Relaxed crystal structures

K2AuP (Cmcm), relaxed in r2SCAN:
{"group": "Cmcm", "cell": {"a": 9.761, "b": 7.404, "c": 6.181}, "sites": [["K", "8g", 0.1716, 0.3531, 0.25], ["Au", "4a", 0, 0, 0], ["P", "4c", 0, 0.7511, 0.25]]}

NaAuSe2 (P21/c), relaxed in r2SCAN:
{"group": "P2_1/c", "cell": {"a": 6.995, "b": 8.451, "c": 6.773, "beta": 104.73}, "sites": [["Na", "4e", 0.2303, 0.1327, 0.0111], ["Au", "4e", 0.2827, 0.631, 0.9938], ["Se", "4e", 0.0849, 0.6691, 0.2537], ["Se", "4e", 0.4817, 0.0761, 0.7144]]}

LiAuO2 (I4122), relaxed in r2SCAN:
{"group": "I4_122", "cell": {"a": 4.212, "c": 10.604}, "sites": [["Li", "4a", 0, 0, 0], ["Au", "4b", 0, 0, 0.5], ["O", "8f", 0.7541, 0.25, 0.125]]}

LaAuO2 (P63/mmc), relaxed in r2SCAN:
{"group": "P6_3/mmc", "cell": {"a": 3.879, "c": 11.896}, "sites": [["La", "2a", 0, 0, 0], ["Au", "2c", "1/3", "2/3", 0.25], ["O", "4f", "1/3", "2/3", 0.0816]]}
